Relaxed structures: SrPt5Sb

One point defect at a time was put into SrPt5Sb: Sb vacancy; Pt-on-Sb antisite. The perfect cell has 42 atoms. Its lattice was held, and the atoms relaxed.

SrPt5Sb (P-1), relaxed in r2SCAN:
{"group": "P-1", "cell": {"a": 5.42, "b": 5.42, "c": 10.814, "alpha": 90.0, "beta": 104.51, "gamma": 120.0}, "sites": [["Pt", "2i", 0.1436, 0.0193, 0.7178], ["Pt", "2i", 0.3014, 0.8754, 0.2825], ["Pt", "2i", 0.3308, 0.1656, 0.4966], ["Pt", "2i", 0.376, 0.6884, 0.0657], ["Pt", "2i", 0.4068, 0.4258, 0.2824], ["Sb", "2i", 0.2123, 0.6063, 0.8184], ["Sr", "1a", 0, 0, 0], ["Sr", "1g", 0, 0.5, 0.5]]}

SrPt5Sb (P-1), relaxed in PBEsol:
{"group": "P-1", "cell": {"a": 5.376, "b": 5.376, "c": 10.761, "alpha": 75.54, "beta": 75.54, "gamma": 60.0}, "sites": [["Pt", "2i", 0.0237, 0.1196, 0.2828], ["Pt", "2i", 0.1192, 0.5743, 0.2834], ["Pt", "2i", 0.166, 0.1649, 0.5027], ["Pt", "2i", 0.3107, 0.313, 0.0666], ["Pt", "2i", 0.4259, 0.9761, 0.7171], ["Sb", "2i", 0.3939, 0.3936, 0.8186], ["Sr", "1a", 0, 0, 0], ["Sr", "1h", 0.5, 0.5, 0.5]]}

A neutral Sb vacancy in SrPt5Sb (P-1), 42-atom cell, relaxed in r2SCAN:
41
Lattice="-8.1304 4.6941 0 8.1304 4.6941 0 -2.7101 -1.5647 -10.3511" pbc="T T T"
Pt -0.03 0.023 -9.677
Pt -2.694 4.659 -9.655
Pt 2.737 4.72 -9.589
Sb -2.721 1.565 -8.455
Sb 2.723 1.574 -8.518
Sb 0.005 6.248 -8.498
Pt -6.619 4.17 -7.451
Pt -5.699 1.589 -7.415
Pt -0.298 1.573 -7.415
Pt -9.342 3.656 -7.424
Pt -3.929 3.665 -7.412
Pt 1.483 3.651 -7.443
Pt 4.224 4.145 -7.415
Pt -1.202 4.15 -7.409
Pt -2.992 6.268 -7.441
Pt -5.419 3.12 -5.219
Pt 0.022 3.137 -5.213
Pt 5.407 3.14 -5.221
Sr -5.416 6.251 -5.177
Pt 0.014 0.016 -5.149
Pt -2.714 4.692 -5.141
Pt 2.693 4.674 -5.146
Sr -0.005 6.267 -5.148
Sr -2.708 1.566 -4.882
Pt -1.431 3.792 -2.973
Pt 3.962 3.753 -2.955
Pt 6.713 4.03 -2.994
Pt 2.84 6.249 -2.992
Pt 0.176 1.554 -2.933
Pt -6.885 3.735 -2.891
Pt -4.153 4.074 -2.945
Pt 1.25 4.09 -2.874
Pt -2.5 6.251 -2.899
Sb 2.702 1.568 -1.881
Sb 0 6.258 -1.85
Pt -5.369 3.057 -0.719
Pt -0.089 3.112 -0.692
Pt 5.448 3.211 -0.733
Sr -0.026 0.025 -0.04
Sr -2.736 4.664 -0.041
Sr 2.768 4.704 -0.041

A neutral Sb vacancy in SrPt5Sb (P-1), 42-atom cell, relaxed in PBEsol:
41
Lattice="-8.0638 4.6556 0 8.0638 4.6556 0 -2.6879 -1.5519 -10.3039" pbc="T T T"
Pt -0.018 0.012 -9.618
Pt -2.679 4.642 -9.607
Pt 2.709 4.675 -9.555
Sb 2.696 1.556 -8.474
Sb 0.003 6.204 -8.463
Sb -2.694 1.552 -8.422
Pt -5.626 1.571 -7.38
Pt -0.263 1.562 -7.379
Pt 1.461 3.647 -7.398
Pt -9.284 3.652 -7.384
Pt -3.911 3.657 -7.38
Pt -6.58 4.106 -7.398
Pt -1.206 4.095 -7.38
Pt 4.173 4.091 -7.378
Pt -2.943 6.218 -7.391
Pt -5.369 3.09 -5.185
Pt 0.012 3.113 -5.181
Pt 5.365 3.116 -5.186
Pt 0 0.017 -5.13
Pt -2.688 4.643 -5.126
Pt 2.681 4.646 -5.126
Sr -5.373 6.2 -5.149
Sr -0.004 6.216 -5.13
Sr -2.686 1.551 -4.865
Pt -1.41 3.777 -2.952
Pt 6.668 3.981 -2.968
Pt 2.799 6.197 -2.964
Pt 0.146 1.542 -2.926
Pt -6.813 3.74 -2.903
Pt 3.946 3.75 -2.938
Pt -4.102 4.013 -2.935
Pt 1.264 4.025 -2.883
Pt -2.518 6.195 -2.908
Sb 2.683 1.553 -1.867
Sb 0 6.208 -1.851
Pt -5.351 3.061 -0.725
Pt -0.058 3.093 -0.7
Pt 5.397 3.146 -0.732
Sr -0.038 0.03 -0.04
Sr -2.703 4.612 -0.04
Sr 2.747 4.675 -0.04

A neutral Pt-on-Sb antisite in SrPt5Sb (P-1), 42-atom cell, relaxed in r2SCAN:
42
Lattice="-8.1304 4.6941 0 8.1304 4.6941 0 -2.7101 -1.5647 -10.3511" pbc="T T T"
Pt -8.109 4.686 -9.667
Pt -2.733 4.715 -9.661
Pt 2.716 4.725 -9.592
Sb -2.711 1.573 -8.473
Sb -5.42 6.257 -8.488
Sb 0.002 6.256 -8.5
Pt -1.208 4.157 -7.451
Pt -5.709 1.58 -7.414
Pt -0.285 1.573 -7.434
Pt -9.346 3.658 -7.444
Pt -3.932 3.665 -7.426
Pt 1.487 3.657 -7.425
Pt -6.621 4.162 -7.415
Pt 4.217 4.158 -7.422
Pt -3.002 6.275 -7.42
Pt -5.409 3.104 -5.212
Pt -0.013 3.149 -5.222
Pt 5.425 3.158 -5.217
Pt -2.71 4.675 -5.152
Sr -5.422 6.253 -5.175
Sr -0.001 6.264 -5.189
Pt -0.017 0.012 -5.143
Sr -2.707 1.565 -5.094
Pt 2.725 4.678 -5.134
Pt 0.263 1.547 -2.906
Pt -6.92 3.664 -2.928
Pt -1.495 3.675 -2.947
Pt 3.919 3.684 -2.896
Pt 6.655 4.138 -2.933
Pt -4.178 4.152 -2.919
Pt 1.203 4.165 -2.919
Pt -2.404 6.251 -2.95
Pt 2.966 6.25 -2.947
Sb -5.425 6.252 -1.871
Sb 0.002 6.268 -1.862
Pt -2.726 1.55 -1.838
Pt -5.351 3.088 -0.705
Pt -0.078 3.111 -0.687
Pt 5.44 3.147 -0.699
Sr -0.024 0.031 -0.024
Sr -2.716 4.665 -0.024
Sr 2.743 4.7 -0.024

A neutral Pt-on-Sb antisite in SrPt5Sb (P-1), 42-atom cell, relaxed in PBEsol:
42
Lattice="-8.0638 4.6556 0 8.0638 4.6556 0 -2.6879 -1.5519 -10.3039" pbc="T T T"
Pt -8.043 4.65 -9.614
Pt -2.702 4.677 -9.609
Pt 2.689 4.668 -9.552
Sb -0.002 6.208 -8.46
Sb -2.685 1.558 -8.436
Sb -5.374 6.203 -8.448
Pt -5.635 1.563 -7.382
Pt -0.252 1.561 -7.394
Pt 1.463 3.65 -7.38
Pt -9.286 3.655 -7.403
Pt -3.914 3.658 -7.392
Pt -6.581 4.1 -7.374
Pt -1.21 4.099 -7.407
Pt 4.168 4.099 -7.384
Pt -2.947 6.222 -7.377
Pt -5.361 3.078 -5.183
Pt -0.015 3.118 -5.188
Pt 5.382 3.132 -5.184
Sr -0.001 6.213 -5.166
Pt -0.021 0.016 -5.126
Sr -2.685 1.553 -5.076
Pt -2.691 4.632 -5.131
Pt 2.707 4.647 -5.119
Sr -5.377 6.202 -5.149
Pt 0.229 1.536 -2.897
Pt -6.853 3.66 -2.93
Pt -1.473 3.665 -2.932
Pt 3.904 3.683 -2.889
Pt -4.13 4.087 -2.905
Pt 1.211 4.108 -2.92
Pt 6.608 4.09 -2.921
Pt -2.418 6.199 -2.942
Pt 2.924 6.199 -2.933
Sb -5.378 6.202 -1.863
Sb 0.001 6.215 -1.855
Pt -2.703 1.543 -1.828
Pt -5.336 3.072 -0.71
Pt -0.053 3.096 -0.695
Pt 5.394 3.117 -0.702
Sr -0.028 0.034 -0.024
Sr -2.693 4.617 -0.024
Sr 2.723 4.665 -0.023
